Relaxed structures from a DFT study of these cases:
- interstitial H in Ti2CN (I41/amd)
- a neutral C vacancy in Ti2CN (I41/amd); reconstructed, with one N atom moved from its own site to a site of C
- H trapped at a vacancy of C in Ti2CN (I41/amd)
- a neutral N vacancy in Ti2CN (I41/amd)
- H trapped at a vacancy of N in Ti2CN (I41/amd)
- a neutral Ti vacancy in Ti2CN (I41/amd)
- H trapped at a vacancy of Ti in Ti2CN (I41/amd)
- H migration by the interstitial mechanism in Ti2CN (I41/amd)

They can include metastable forms, forms that only their symmetry keeps from distorting, and reference structures, such as a clean host or a free molecule. Many lattices were held, and may come from another functional. Learned potentials proposed many of the starting structures, and made any amorphous part.

A supercell (32 C, 1 H, 32 N and 63 Ti atoms), relaxed in r2SCAN:
128
Lattice="-8.5547 -8.5547 0 8.5547 -8.5547 0 0 8.5547 8.5935" pbc="T T T"
C 0 -17.076 -0.001
Ti 0 -14.955 0.015
C 0 -12.835 0.002
Ti -4.242 -10.69 0.019
Ti 0 -10.689 0.016
Ti 4.242 -10.69 0.019
C -4.276 -8.553 0.001
C 4.276 -8.553 0.001
C 0 -8.537 0.002
Ti -4.286 -6.422 0.022
N -2.138 -6.409 -0.001
Ti 0 -6.411 0.027
N 2.139 -6.409 0
Ti 4.286 -6.422 0.022
C -4.283 -4.283 0
C 4.283 -4.283 0
H 0.013 -3.185 0.035
Ti 0 -12.826 2.129
C 0 -10.692 2.138
Ti -4.279 -8.562 2.121
Ti 0 -8.557 2.126
Ti 4.279 -8.562 2.121
C -4.28 -6.418 2.148
C 4.28 -6.418 2.148
Ti -4.282 -4.273 2.128
N -2.137 -4.274 2.147
N 2.137 -4.274 2.146
Ti 4.282 -4.273 2.128
Ti -2.104 -2.144 2.13
Ti 2.104 -2.144 2.131
N -2.132 -0.009 2.14
Ti 0 -0.041 2.079
N 2.132 -0.009 2.14
C 0 2.131 2.147
Ti -2.134 -10.691 2.17
Ti 2.134 -10.691 2.17
N -2.138 -8.551 2.151
N 2.138 -8.551 2.151
Ti -6.421 -6.429 2.163
Ti -2.136 -6.404 2.167
C 0 -6.406 2.151
Ti 2.137 -6.404 2.167
Ti 6.421 -6.429 2.163
N -6.417 -4.28 2.151
N 6.417 -4.28 2.151
Ti 0 -4.24 2.152
C 0 -2.152 2.22
C -4.282 -2.139 2.152
C 4.282 -2.139 2.152
Ti 0 -10.688 4.254
Ti -2.133 -8.563 4.324
N 0 -8.552 4.291
Ti 2.134 -8.563 4.324
Ti -4.277 -6.425 4.275
C -2.139 -6.418 4.3
Ti 0 -6.427 4.284
C 2.139 -6.418 4.3
Ti 4.277 -6.425 4.275
Ti -6.41 -4.272 4.317
N -4.277 -4.279 4.295
Ti -2.142 -4.272 4.321
N 0 -4.283 4.297
Ti 2.142 -4.272 4.321
N 4.277 -4.279 4.295
Ti 6.41 -4.272 4.317
C -6.413 -2.139 4.296
Ti -4.278 -2.132 4.273
C -2.14 -2.139 4.299
Ti 0 -2.131 4.308
C 2.141 -2.139 4.299
Ti 4.278 -2.132 4.273
C 6.413 -2.139 4.296
N -4.277 -0.001 4.295
Ti -2.131 -0.008 4.316
N 0 0.002 4.299
Ti 2.131 -0.007 4.316
N 4.277 -0.001 4.295
C -2.138 2.136 4.296
Ti 0 2.132 4.27
C 2.139 2.136 4.296
N 0 4.27 4.289
N 0 -10.708 6.362
Ti -2.133 -6.43 6.431
N 0 -6.421 6.45
Ti 2.133 -6.43 6.431
C -6.417 -4.273 6.445
C -2.138 -4.281 6.443
C 2.138 -4.281 6.443
C 6.417 -4.273 6.445
N -4.268 -2.139 6.445
Ti -2.139 -2.136 6.428
Ti 2.139 -2.136 6.428
N 4.268 -2.139 6.445
C -2.138 0.005 6.444
C 2.139 0.005 6.444
N -4.28 2.136 6.448
Ti -2.136 2.148 6.427
N 0 2.15 6.449
Ti 2.136 2.148 6.427
N 4.28 2.136 6.448
Ti 0 4.317 6.433
Ti 0 -8.603 6.5
Ti -4.274 -4.269 6.465
Ti 0 -4.275 6.466
Ti 4.274 -4.269 6.465
Ti -6.46 -2.142 6.46
N 0 -2.137 6.452
Ti 6.46 -2.142 6.461
C -6.424 -0.011 6.452
Ti -4.281 -0.011 6.475
Ti 0 0.003 6.473
Ti 4.281 -0.011 6.475
C 6.424 -0.011 6.452
N -2.137 -6.416 8.592
N 2.137 -6.416 8.592
Ti -2.133 -4.277 8.572
Ti 2.133 -4.277 8.572
N -6.313 -2.153 8.588
N 6.313 -2.153 8.588
N -2.126 -2.137 8.59
N 2.127 -2.137 8.59
Ti -6.451 -0.063 8.579
Ti 6.451 -0.063 8.58
Ti -2.134 0.003 8.573
Ti 2.134 0.003 8.573
Ti -2.168 4.329 8.571
C -0.001 4.265 8.587
Ti 2.168 4.329 8.571
